Relaxed structures from a DFT study of interstitial C in ZrO2 (P21/c)

They can include metastable forms, forms that only their symmetry keeps from distorting, and reference structures, such as a clean host or a free molecule. Many lattices were held, and may come from another functional. Learned potentials proposed many of the starting structures, and made any amorphous part.

A supercell with the defect (1 C, 96 O and 48 Zr atoms, charge +3, net moment 1 μB), relaxed in HSE06:
145
Lattice="-4.2917 -10.4497 -5.2508 4.2917 -10.4497 5.2508 -11.1685 5.2249 5.2802" pbc="T T T"
Zr -3.383 -10.253 -3.728
O -4.955 -9.12 -2.736
O -4.505 -11.79 -2.468
O -4.496 -6.572 -2.495
O -2.619 -14.768 -1.851
O -2.615 -9.561 -1.852
O -2.622 -4.328 -1.859
O -7.774 -9.573 -1.817
Zr -6.049 -10.666 -1.504
Zr -6.073 -5.449 -1.498
Zr -3.802 -13.263 -1.102
Zr -8.935 -8.103 -1.081
Zr -3.83 -8.078 -1.098
O -2.106 -17.399 -0.779
O -7.242 -12.171 -0.774
O -2.071 -12.159 -0.79
O -7.255 -6.955 -0.78
O -2.112 -6.96 -0.795
O -12.604 -6.631 -0.791
O -0.25 -19.639 -0.11
O -5.36 -14.389 -0.116
O -0.248 -14.43 -0.122
O -10.564 -9.16 -0.098
O -5.385 -9.178 -0.104
O -0.195 -9.203 -0.12
O -10.486 -3.955 -0.124
O -5.402 -3.959 -0.112
O -0.255 -4.049 -0.101
O -4.905 -11.709 0.136
O -10.14 -6.517 0.088
O -4.928 -6.505 0.141
O 0.142 -1.364 0.201
O -3.022 -13.944 0.787
O -3.033 -8.756 0.777
O -8.215 -8.73 0.819
O -13.377 -3.491 0.816
O -8.197 -3.48 0.816
O -3.07 -3.545 0.788
Zr -1.359 -18.092 1.129
Zr -6.456 -12.815 1.094
Zr -1.315 -12.827 1.106
Zr -6.487 -7.624 1.121
Zr -1.34 -7.634 1.111
Zr -11.65 -2.398 1.108
Zr -6.483 -2.385 1.123
Zr -11.612 -7.631 1.191
Zr -1.4 -2.408 1.168
Zr 0.861 -15.475 1.542
Zr -4.176 -15.441 1.48
Zr -9.388 -10.239 1.547
Zr -4.225 -10.226 1.537
Zr 0.952 -10.238 1.512
Zr -9.381 -4.98 1.542
Zr -4.253 -5.024 1.54
Zr -4.258 0.219 1.533
Zr 0.887 -5.055 1.553
O -2.506 -16.556 1.827
O -7.674 -11.332 1.828
O -7.688 -6.106 1.826
O -2.516 -11.351 1.851
O -12.847 -6.154 1.854
O -2.536 -6.141 1.853
O -7.7 -0.879 1.858
O -2.558 -0.909 1.864
O -5.79 -14.337 2.502
O -0.671 -14.33 2.516
O -10.981 -9.082 2.53
O -5.804 -9.119 2.524
O -0.607 -9.118 2.489
O -10.959 -3.861 2.51
O -5.809 -3.881 2.511
O -0.658 -3.891 2.517
O -5.817 1.344 2.519
O -5.255 -17.044 2.73
O -0.16 -11.79 2.743
O -10.51 -6.562 2.749
O -5.348 -11.798 2.753
O -10.529 -11.744 2.784
O -5.375 -6.574 2.785
O -0.2 -6.565 2.752
O -10.524 -1.302 2.773
O -5.364 -1.339 2.764
O -3.506 -14.796 3.432
O -8.651 -9.581 3.446
O 1.688 -9.552 3.416
O -3.45 -9.533 3.419
O -8.632 -4.321 3.418
O -3.483 -4.322 3.44
O -8.629 0.935 3.446
O -8.646 -15.004 3.6
Zr -6.606 -15.85 3.665
Zr -6.922 -10.681 3.72
Zr -1.738 -10.665 3.723
Zr -6.934 -5.433 3.718
Zr -1.774 -5.434 3.736
Zr -12.137 -0.278 3.744
Zr -6.921 -0.219 3.749
Zr -12.116 -10.671 3.762
Zr -12.077 -5.432 3.752
C -9.205 -16.148 4.06
Zr -9.875 -8.075 4.145
Zr -4.664 -2.808 4.138
Zr 0.455 -13.301 4.159
Zr -9.903 -13.183 4.225
Zr -4.624 -13.234 4.173
Zr -4.658 -8.073 4.159
Zr 0.466 -8.043 4.159
Zr -9.829 -2.82 4.176
Zr -9.933 2.216 4.267
O -8.101 -12.26 4.402
O -8.142 -6.959 4.427
O 2.152 -12.17 4.489
O -2.946 -12.145 4.477
O -2.984 -6.917 4.489
O -8.123 -1.702 4.491
O -6.247 -9.191 5.139
O -1.088 -9.168 5.125
O -6.214 -3.951 5.11
O -10.941 -11.752 5.399
O -5.803 -11.708 5.385
O -0.629 -11.716 5.382
O -10.89 -6.508 5.404
O -0.626 -6.489 5.361
O -10.941 -1.318 5.41
O -5.781 -1.267 5.394
O -5.812 -6.502 5.459
O -9.11 -8.758 6.028
O 1.238 -8.744 6.05
O -9.033 1.694 6.034
O -3.911 -8.731 6.054
O -9.009 -3.557 6.055
O -3.894 -3.493 6.095
Zr -7.443 -7.713 6.236
Zr -2.198 -7.617 6.345
Zr -7.341 -2.381 6.376
Zr -5.082 -4.971 6.652
Zr -5.101 -10.218 6.797
O -8.553 -11.337 7.071
O -3.331 -6.08 7.129
O -8.567 -0.922 7.122
O -8.329 -6.136 7.183
O -6.664 -8.956 7.791
O -6.527 -3.836 7.769
O -5.815 -6.266 8.425
Zr -7.874 -5.44 9.098
